Relaxed surfaces of NiZnCu2 (P4/mmm)

Miller indices refer to the conventional cell with roughly a = 3.6 Å, c = 3.6 Å. A slab's termination, or an adsorbate's site, needn't be the most stable one. Unless it was free, the lattice is the bulk crystal's, which may come from another functional.

A (111) slab (10 Cu, 5 Ni and 5 Zn atoms), relaxed in r2SCAN:
20
Lattice="5.0111 0 0 2.5056 4.4397 0 0 0 22.4137" pbc="T T F"
Zn 2.506 3.03 6.991
Cu 1.257 0.801 7.088
Cu 3.754 0.801 7.088
Ni 5.011 3.022 7.191
Ni 2.506 1.615 9.123
Cu 3.75 3.828 9.147
Cu 6.272 3.828 9.147
Zn 5.011 1.595 9.155
Zn 2.506 0.198 11.207
Ni 5.011 0.198 11.207
Cu 3.758 2.418 11.207
Cu 6.264 2.418 11.207
Cu 1.245 1.008 13.267
Cu 3.766 1.008 13.267
Zn 2.506 3.24 13.258
Ni 5.011 3.22 13.291
Ni 2.506 1.813 15.223
Cu 3.762 4.034 15.326
Cu 6.26 4.034 15.326
Zn 5.011 1.805 15.423

A (111) slab with H added as an adsorbate (30 Cu, 1 H, 15 Ni and 15 Zn atoms), relaxed in r2SCAN with the first 36 atoms held:
61
Lattice="7.5167 4.4397 0 -7.5167 4.4397 0 0 0 22.4137" pbc="T T F"
Zn -2.506 3.03 5.741
Zn 2.506 3.03 5.741
Zn 0 7.469 5.741
Cu -1.257 0.801 5.838
Cu 1.257 0.801 5.838
Cu -3.762 5.241 5.838
Cu -1.249 5.241 5.838
Cu 1.249 5.241 5.838
Cu 3.762 5.241 5.838
Ni -5.011 3.022 5.941
Ni 0 3.022 5.941
Ni 5.011 3.022 5.941
Ni -2.506 1.615 7.873
Zn 0 1.595 7.905
Ni 2.506 1.615 7.873
Cu -6.272 3.828 7.897
Cu -3.75 3.828 7.897
Cu -1.261 3.828 7.897
Cu 1.261 3.828 7.897
Cu 3.75 3.828 7.897
Cu 6.272 3.828 7.897
Zn -2.506 6.035 7.905
Zn 2.506 6.035 7.905
Ni 0 6.055 7.873
Ni 0 0.198 9.957
Cu -3.758 2.418 9.957
Cu -1.253 2.418 9.957
Cu 1.253 2.418 9.957
Cu 3.758 2.418 9.957
Zn -5.011 4.637 9.957
Ni -2.506 4.637 9.957
Zn 0 4.637 9.957
Ni 2.506 4.637 9.957
Zn 5.011 4.637 9.957
Cu -1.253 6.857 9.957
Cu 1.253 6.857 9.957
Cu -1.251 1.013 12.023
Cu 1.242 1.01 12.011
Ni -5.009 3.224 12.046
Zn -2.506 3.235 12.002
Ni -0.004 3.224 12.046
Zn 2.506 3.239 12.001
Ni 5.01 3.225 12.035
Cu -3.747 5.435 12.03
Cu -1.265 5.436 12.03
Cu 1.262 5.45 12.011
Cu 3.755 5.453 12.023
Zn -0.002 7.679 12.001
Ni -2.507 1.842 14.015
Ni 2.505 1.813 13.968
Ni -0.002 6.253 13.968
Cu -6.263 4.036 14.068
Cu -3.764 4.039 14.129
Cu -1.25 4.038 14.129
Cu 1.249 4.036 14.068
Cu 3.763 4.042 14.068
Cu 6.257 4.042 14.068
Zn 0.009 1.803 14.164
Zn 2.494 6.242 14.164
Zn -2.507 6.273 14.162
H -2.508 3.13 15.002

A (111) slab with H added as an adsorbate (30 Cu, 1 H, 15 Ni and 15 Zn atoms), relaxed in r2SCAN with the first 36 atoms held:
61
Lattice="7.5167 4.4397 0 -7.5167 4.4397 0 0 0 22.4137" pbc="T T F"
Zn -2.506 3.03 5.741
Zn 2.506 3.03 5.741
Zn 0 7.469 5.741
Cu -1.257 0.801 5.838
Cu 1.257 0.801 5.838
Cu -3.762 5.241 5.838
Cu -1.249 5.241 5.838
Cu 1.249 5.241 5.838
Cu 3.762 5.241 5.838
Ni -5.011 3.022 5.941
Ni 0 3.022 5.941
Ni 5.011 3.022 5.941
Ni -2.506 1.615 7.873
Zn 0 1.595 7.905
Ni 2.506 1.615 7.873
Cu -6.272 3.828 7.897
Cu -3.75 3.828 7.897
Cu -1.261 3.828 7.897
Cu 1.261 3.828 7.897
Cu 3.75 3.828 7.897
Cu 6.272 3.828 7.897
Zn -2.506 6.035 7.905
Zn 2.506 6.035 7.905
Ni 0 6.055 7.873
Ni 0 0.198 9.957
Cu -3.758 2.418 9.957
Cu -1.253 2.418 9.957
Cu 1.253 2.418 9.957
Cu 3.758 2.418 9.957
Zn -5.011 4.637 9.957
Ni -2.506 4.637 9.957
Zn 0 4.637 9.957
Ni 2.506 4.637 9.957
Zn 5.011 4.637 9.957
Cu -1.253 6.857 9.957
Cu 1.253 6.857 9.957
Cu -1.245 1.01 12.016
Cu 1.245 1.007 12.015
Ni -5.011 3.216 12.031
Ni 0.006 3.217 12.042
Zn 2.506 3.233 12.016
Ni 5.005 3.217 12.042
Zn -2.514 3.252 12.022
Cu -3.751 5.447 12.015
Cu -1.26 5.45 12.016
Cu 1.26 5.448 12.011
Cu 3.751 5.448 12.011
Zn 0.009 7.692 12.022
Ni -2.514 1.825 13.971
Ni 2.506 1.812 14.023
Ni 0.008 6.265 13.971
Cu -6.257 4.041 14.137
Cu -3.765 4.041 14.137
Cu -1.248 4.046 14.075
Cu 1.248 4.038 14.071
Cu 3.763 4.038 14.071
Cu 6.259 4.046 14.075
Zn -0.016 1.822 14.17
Zn 2.506 6.239 14.162
Zn -2.49 6.262 14.17
H -5.011 4.984 15.009

A (111) slab with CH3 added as an adsorbate (1 C, 30 Cu, 3 H, 15 Ni and 15 Zn atoms), relaxed in r2SCAN with the first 36 atoms held:
64
Lattice="7.5167 4.4397 0 -7.5167 4.4397 0 0 0 22.4137" pbc="T T F"
Zn -2.506 3.03 5.741
Zn 2.506 3.03 5.741
Zn 0 7.469 5.741
Cu -1.257 0.801 5.838
Cu 1.257 0.801 5.838
Cu -3.762 5.241 5.838
Cu -1.249 5.241 5.838
Cu 1.249 5.241 5.838
Cu 3.762 5.241 5.838
Ni -5.011 3.022 5.941
Ni 0 3.022 5.941
Ni 5.011 3.022 5.941
Ni -2.506 1.615 7.873
Zn 0 1.595 7.905
Ni 2.506 1.615 7.873
Cu -6.272 3.828 7.897
Cu -3.75 3.828 7.897
Cu -1.261 3.828 7.897
Cu 1.261 3.828 7.897
Cu 3.75 3.828 7.897
Cu 6.272 3.828 7.897
Zn -2.506 6.035 7.905
Zn 2.506 6.035 7.905
Ni 0 6.055 7.873
Ni 0 0.198 9.957
Cu -3.758 2.418 9.957
Cu -1.253 2.418 9.957
Cu 1.253 2.418 9.957
Cu 3.758 2.418 9.957
Zn -5.011 4.637 9.957
Ni -2.506 4.637 9.957
Zn 0 4.637 9.957
Ni 2.506 4.637 9.957
Zn 5.011 4.637 9.957
Cu -1.253 6.857 9.957
Cu 1.253 6.857 9.957
Cu -1.258 1.017 12.031
Cu 1.244 1.009 12.001
Ni -5.008 3.228 12.042
Zn -2.505 3.224 12.029
Ni -0.003 3.228 12.042
Zn 2.51 3.24 11.995
Ni 5.011 3.223 12.029
Cu -3.744 5.427 12.031
Cu -1.267 5.427 12.031
Cu 1.262 5.449 12
Cu 3.764 5.456 12.031
Zn -0.004 7.679 11.995
Ni 2.512 1.813 13.962
Ni -0.006 6.253 13.962
Ni -2.505 1.841 14.082
Zn 0.034 1.791 14.122
Cu -6.259 4.032 14.059
Cu -3.756 4.03 14.139
Cu -1.254 4.03 14.138
Cu 1.248 4.032 14.059
Cu 3.762 4.039 14.067
Cu 6.261 4.039 14.067
Zn 2.472 6.231 14.122
Zn -2.505 6.282 14.143
C -2.505 3.116 15.739
H -2.507 2.054 16.069
H -3.381 3.577 16.218
H -1.63 3.574 16.222
